Relaxed structures: I4/mcm RbN3(101) on I41/amd YPO4(110)

2 cells of RbN3(101) on 2 of YPO4(110), with [010] along [001]; the film is strained by +0.5% and −3.7% in the plane and +2.9% along its normal. The learned potential PET-MAD placed the film on the substrate, for up to three pairs of terminations. DFT then relaxed up to 6 Å on each side of the interface, with the rest of the substrate held and the rest of the film rigid, and the same atoms of each slab alone.

The interface (48 N, 64 O, 16 P, 16 Rb and 16 Y atoms), relaxed in r2SCAN+rVV10:
160
Lattice="3.1755 5.1166 0 -8.2444 5.1166 0 0 0 53.76" pbc="T T F"
O -1.206 1.251 6.8
O -1.315 3.856 6.789
O -3.741 6.368 6.8
O -3.85 8.972 6.789
P -1.267 2.556 7.593
P -3.801 7.673 7.593
Y -5.393 5.115 7.796
Y 0.317 5.115 7.796
O -2.545 2.28 8.484
O 0.002 2.838 8.495
O -5.079 7.397 8.484
O -2.533 7.955 8.495
O -3.781 4.772 9.312
O 1.929 4.772 9.312
O -7.004 5.463 9.307
O -1.294 5.463 9.307
Y -4.122 2.558 10.123
Y 1.588 2.558 10.123
P -0.001 0.001 10.152
P -2.536 5.117 10.152
O -0.208 1.264 11.001
O -2.325 3.852 10.998
O -2.742 6.381 11.001
O -4.86 8.969 10.998
O -5.175 3.855 11.719
O 0.535 3.855 11.719
O -5.603 6.378 11.719
O 0.107 6.378 11.719
Y -1.267 2.558 12.575
P -5.389 5.117 12.575
P 0.321 5.117 12.575
Y -3.802 7.675 12.575
O -6.617 4.753 13.426
O -0.907 4.753 13.426
O -4.162 5.481 13.426
O 1.548 5.481 13.426
O 0.36 2.194 14.15
O -2.895 2.922 14.15
O -2.174 7.311 14.15
O -5.429 8.039 14.15
Y 0 0 15.001
P -4.122 2.558 15.001
P 1.588 2.558 15.001
Y -2.534 5.117 15.001
O -4.341 3.82 15.852
O 1.369 3.82 15.852
O -6.438 6.413 15.852
O -0.728 6.413 15.852
O -1.049 1.297 16.576
O -1.486 3.82 16.576
O -3.583 6.413 16.576
O -4.02 8.936 16.576
P -1.267 2.558 17.427
Y -5.389 5.117 17.427
Y 0.321 5.117 17.427
P -3.802 7.675 17.427
O -2.495 2.194 18.278
O -0.04 2.922 18.278
O -5.029 7.311 18.278
O -2.574 8.039 18.278
O -3.762 4.753 19.002
O 1.948 4.753 19.002
O -7.017 5.481 19.002
O -1.307 5.481 19.002
P 0 0 19.853
Y -4.122 2.558 19.853
Y 1.588 2.558 19.853
P -2.534 5.117 19.853
O -0.22 1.264 20.711
O -2.314 3.853 20.711
O -2.747 6.381 20.702
O -4.856 8.968 20.702
O -5.173 3.85 21.421
O 0.533 3.853 21.442
O -5.601 6.383 21.42
O 0.106 6.382 21.445
Y -1.267 2.559 22.315
P -5.387 5.117 22.272
P 0.32 5.117 22.289
Y -3.801 7.675 22.282
O -6.633 4.767 23.106
O -0.915 4.755 23.144
O -4.145 5.467 23.11
O 1.555 5.476 23.143
O 0.387 2.272 23.929
O -2.914 2.855 23.93
O -2.254 7.33 23.902
O -5.347 8.019 23.906
Y -0.011 0.038 24.665
Y -2.52 5.076 24.674
P -6.576 7.642 24.803
P -1.024 7.705 24.798
O -4.376 3.914 25.542
O -6.405 6.312 25.539
O 1.592 3.763 25.707
O -0.932 6.457 25.682
N -0.976 1.437 26.388
N -1.3 2.556 26.433
N -1.633 3.677 26.496
Rb -5.359 5.168 27.9
Rb 0.297 5.148 27.963
N -1.646 7.403 28.8
N 1.012 2.14 28.912
N 0.031 1.777 29.441
N -2.57 6.954 29.364
N -3.508 6.499 29.926
N -0.959 1.406 29.97
Rb -2.945 3.613 30.554
Rb -5.49 8.755 30.604
N -5.848 4.487 31.034
N -0.14 4.491 31.064
N -5.86 5.426 31.744
N -0.154 5.436 31.765
N -5.872 6.362 32.459
N -0.168 6.379 32.471
Rb -0.482 2.17 32.974
Rb -3.017 7.286 32.974
N -2.803 4.454 33.419
N -5.337 9.571 33.419
N -3.479 3.88 34.198
N 2.231 3.88 34.198
N -4.152 3.303 34.977
N 1.558 3.303 34.977
Rb -6.475 5.583 35.433
Rb -0.765 5.583 35.433
N -1.319 1.542 35.863
N -3.854 6.659 35.863
N -1.084 2.388 36.653
N -3.619 7.504 36.653
N -0.849 3.233 37.442
N -3.383 8.349 37.442
Rb -3.941 4.316 37.879
Rb 1.769 4.316 37.879
N -6.262 6.601 38.324
N -0.552 6.601 38.324
N -6.938 6.027 39.103
N -1.228 6.027 39.103
N -7.611 5.449 39.882
N -1.901 5.449 39.882
Rb -1.69 2.613 40.338
Rb -4.224 7.729 40.338
N -4.548 3.528 40.892
N 1.179 3.538 40.874
N -4.569 4.466 41.599
N 1.176 4.452 41.612
N -4.586 5.408 42.302
N 1.177 5.372 42.345
Rb -7.413 6.264 42.71
Rb -1.778 6.289 42.801
N -1.186 3.328 43.322
N -3.842 8.502 43.513
N -2.096 2.928 43.956
N -4.787 8.102 44.088
N -2.993 2.519 44.585
N -5.738 7.708 44.655
Rb 0.488 4.737 45.296
Rb -4.934 4.765 45.43
N -2.196 5.642 45.681
N -2.414 6.622 46.313
N -2.642 7.58 46.94

The strained slab of I4/mcm RbN3(101) alone (48 N and 16 Rb atoms), relaxed in r2SCAN+rVV10:
64
Lattice="3.1755 5.1166 0 -8.2444 5.1166 0 0 0 33.6" pbc="T T F"
N -1.936 2.292 6.598
N -2.247 3.272 7.151
N -2.542 4.276 7.715
Rb 0.19 5.146 8.008
Rb -5.215 5.138 8.131
N 1.034 2.198 8.761
N -1.722 7.366 8.844
N 0.102 1.781 9.346
N -2.608 6.949 9.489
N -0.828 1.359 9.935
N -3.505 6.532 10.136
Rb -2.92 3.576 10.593
Rb -5.522 8.714 10.701
N -5.877 4.504 11.091
N -0.115 4.469 11.128
N -5.875 5.418 11.831
N -0.13 5.406 11.84
N -5.874 6.33 12.577
N -0.145 6.341 12.556
Rb -0.469 2.143 13.081
Rb -3.004 7.259 13.081
N -2.79 4.427 13.526
N -5.324 9.544 13.526
N -3.466 3.853 14.304
N 2.244 3.853 14.304
N -4.139 3.276 15.083
N 1.571 3.276 15.083
Rb -6.462 5.556 15.54
Rb -0.752 5.556 15.54
N -1.306 1.515 15.97
N -3.841 6.632 15.97
N -1.071 2.361 16.759
N -3.606 7.477 16.759
N -0.836 3.206 17.549
N -3.37 8.322 17.549
Rb -3.928 4.289 17.986
Rb 1.782 4.289 17.986
N -6.249 6.574 18.43
N -0.539 6.574 18.43
N -6.925 6 19.209
N -1.215 6 19.209
N -7.598 5.423 19.988
N -1.888 5.423 19.988
Rb -1.677 2.586 20.445
Rb -4.211 7.702 20.445
N -4.535 3.501 20.998
N 1.192 3.511 20.981
N -4.556 4.439 21.705
N 1.189 4.425 21.719
N -4.573 5.381 22.409
N 1.191 5.345 22.452
Rb -7.4 6.237 22.817
Rb -1.765 6.262 22.907
N -1.173 3.3 23.429
N -3.829 8.475 23.62
N -2.083 2.901 24.062
N -4.774 8.075 24.194
N -2.98 2.492 24.692
N -5.725 7.681 24.762
Rb 0.501 4.71 25.403
Rb -4.922 4.738 25.536
N -2.183 5.615 25.788
N -2.401 6.596 26.42
N -2.629 7.553 27.047

The interface (48 N, 64 O, 16 P, 16 Rb and 16 Y atoms), relaxed in r2SCAN+rVV10:
160
Lattice="3.1755 5.1166 0 -8.2444 5.1166 0 0 0 53.76" pbc="T T F"
O -1.206 1.251 7.235
O -1.315 3.856 7.224
O -3.741 6.368 7.235
O -3.85 8.972 7.224
P -1.267 2.556 8.028
P -3.801 7.673 8.028
Y -5.393 5.115 8.231
Y 0.317 5.115 8.231
O -2.545 2.28 8.918
O 0.002 2.838 8.93
O -5.079 7.397 8.918
O -2.533 7.955 8.93
O -3.781 4.772 9.747
O 1.929 4.772 9.747
O -7.004 5.463 9.742
O -1.294 5.463 9.742
P -0.001 0.001 10.587
Y -4.122 2.558 10.558
Y 1.588 2.558 10.558
P -2.536 5.117 10.587
O -0.208 1.264 11.436
O -2.325 3.852 11.432
O -2.742 6.381 11.436
O -4.86 8.969 11.432
O -5.175 3.855 12.154
O 0.535 3.855 12.154
O -5.603 6.378 12.153
O 0.107 6.378 12.153
Y -1.267 2.558 13.01
P -5.389 5.117 13.01
P 0.321 5.117 13.01
Y -3.802 7.675 13.01
O -6.617 4.753 13.861
O -0.907 4.753 13.861
O -4.162 5.481 13.861
O 1.548 5.481 13.861
O 0.36 2.194 14.585
O -2.895 2.922 14.585
O -2.174 7.311 14.585
O -5.429 8.039 14.585
Y 0 0 15.436
P -4.122 2.558 15.436
P 1.588 2.558 15.436
Y -2.534 5.117 15.436
O -4.341 3.82 16.287
O 1.369 3.82 16.287
O -6.438 6.413 16.287
O -0.728 6.413 16.287
O -1.049 1.297 17.011
O -1.486 3.82 17.011
O -3.583 6.413 17.011
O -4.02 8.936 17.011
P -1.267 2.558 17.861
Y -5.389 5.117 17.861
Y 0.321 5.117 17.861
P -3.802 7.675 17.861
O -2.495 2.194 18.712
O -0.04 2.922 18.712
O -5.029 7.311 18.712
O -2.574 8.039 18.712
O -3.762 4.753 19.436
O 1.948 4.753 19.436
O -7.017 5.481 19.436
O -1.307 5.481 19.436
P 0 0 20.287
Y -4.122 2.558 20.287
Y 1.588 2.558 20.287
P -2.534 5.117 20.287
O -2.314 3.851 21.141
O -2.749 6.38 21.143
O -4.849 8.96 21.124
O -0.213 1.256 21.152
O -5.188 3.862 21.842
O -5.613 6.393 21.825
O 0.565 3.84 21.923
O 0.125 6.37 21.894
P -5.441 5.128 22.676
Y -3.802 7.691 22.703
Y -1.242 2.551 22.762
P 0.319 5.112 22.763
O -6.689 4.777 23.496
O -4.219 5.493 23.542
O -0.942 4.751 23.574
O 1.538 5.472 23.645
O -2.852 2.926 24.305
O -5.383 7.99 24.299
O -2.194 7.399 24.365
O 0.338 2.225 24.477
Y -2.697 5.207 25.065
P -6.544 7.535 25.243
P -0.884 7.61 25.214
Y -5.072 10.192 25.188
O -6.336 6.19 25.919
O -0.694 6.267 25.909
O 1.646 3.603 26.219
O -4.122 3.688 26.166
Rb -0.908 3.765 27.189
N -3.196 6.094 27.19
N -0.647 0.926 27.297
N -3.9 5.664 28.04
N 1.749 5.61 28.075
N 0.992 5.196 28.852
N -4.563 5.258 28.899
Rb -1.253 7.473 28.997
Rb -6.667 7.275 29.076
N -3.991 8.275 29.838
N -1.454 3.105 29.852
N -1.486 4.096 30.492
N -4.015 9.254 30.488
N -7.215 5.118 31.142
N -1.518 5.083 31.127
Rb 1.317 5.985 31.737
Rb -4.379 6.004 31.762
N -4.034 3.089 32.123
N 1.678 3.088 32.123
N 0.983 2.545 32.902
N -1.552 7.661 32.902
N 0.31 1.967 33.681
N -2.225 7.084 33.681
Rb -2.013 4.247 34.137
Rb -4.548 9.364 34.137
N -5.102 5.323 34.567
N 0.608 5.323 34.567
N -4.867 6.168 35.357
N 0.843 6.168 35.357
N -2.097 1.897 36.146
N -4.631 7.014 36.146
Rb 0.521 2.981 36.583
Rb -2.014 8.097 36.583
N -7.51 5.265 37.028
N -1.8 5.265 37.028
N -2.476 4.691 37.807
N -5.011 9.808 37.807
N -3.149 4.114 38.586
N -5.684 9.23 38.586
Rb -5.472 6.394 39.042
Rb 0.238 6.394 39.042
N -0.316 2.353 39.472
N -2.851 7.47 39.472
N -0.081 3.198 40.262
N -2.616 8.315 40.262
N -5.59 4.047 41.05
N 0.107 4.053 41.047
Rb -2.842 5.029 41.541
Rb 2.834 5.003 41.464
N -4.877 7.203 42.032
N -2.409 2.08 42.125
N -5.79 6.789 42.651
N -0.064 6.82 42.865
N -6.7 6.37 43.258
N -0.898 6.434 43.601
Rb -0.335 3.421 43.974
Rb -3.095 8.579 43.975
N 2.388 4.44 44.435
N -3.45 4.539 44.521
N 2.21 5.383 45.113
N -3.154 5.312 45.361
N -1.151 1.206 45.794
N -2.853 6.061 46.212
Rb -3.582 2.371 46.48

The strained slab of I4/mcm RbN3(101) alone (48 N and 16 Rb atoms), relaxed in r2SCAN+rVV10:
64
Lattice="3.1755 5.1166 0 -8.2444 5.1166 0 0 0 33.6" pbc="T T F"
Rb -0.701 4.107 6.933
N -0.922 1.3 7.181
N -2.8 5.793 7.606
N 1.742 5.798 8.037
N -3.723 5.531 8.289
N 1.208 5.17 8.884
N -4.643 5.264 8.97
Rb -6.769 7.285 9.425
Rb -1.187 7.492 9.423
N -1.43 3.216 9.786
N -3.982 8.232 10.101
N -1.441 4.129 10.532
N -3.994 9.214 10.743
N -1.453 5.038 11.279
N -7.182 5.084 11.392
Rb 1.386 5.972 11.84
Rb -4.338 5.937 11.919
N -3.968 3.053 12.343
N 1.73 3.061 12.338
N 1.04 2.511 13.118
N -1.494 7.628 13.118
N 0.367 1.934 13.897
N -2.167 7.05 13.897
Rb -1.955 4.214 14.354
Rb -4.49 9.33 14.354
N -5.044 5.29 14.783
N 0.666 5.289 14.783
N -4.809 6.135 15.573
N 0.901 6.135 15.573
N -2.039 1.864 16.362
N -4.574 6.98 16.362
Rb 0.578 2.947 16.799
Rb -1.956 8.064 16.799
N -7.452 5.232 17.244
N -1.742 5.232 17.244
N -2.419 4.658 18.023
N -4.953 9.774 18.023
N -3.092 4.08 18.802
N -5.626 9.197 18.802
Rb -5.414 6.36 19.259
Rb 0.296 6.36 19.259
N -0.259 2.32 19.688
N -2.793 7.436 19.688
N -0.024 3.165 20.478
N -2.558 8.281 20.478
N -5.533 4.014 21.266
N 0.165 4.019 21.263
Rb 2.892 4.97 21.68
Rb -2.784 4.996 21.758
N -4.819 7.17 22.248
N -2.351 2.046 22.341
N -5.732 6.755 22.867
N -0.006 6.786 23.081
N -6.642 6.336 23.475
N -0.84 6.401 23.817
Rb -0.278 3.387 24.191
Rb -3.037 8.545 24.191
N 2.445 4.406 24.651
N -3.393 4.506 24.737
N 2.267 5.349 25.329
N -3.096 5.279 25.577
N -1.093 1.173 26.01
N -2.795 6.027 26.428
Rb -3.525 2.337 26.697
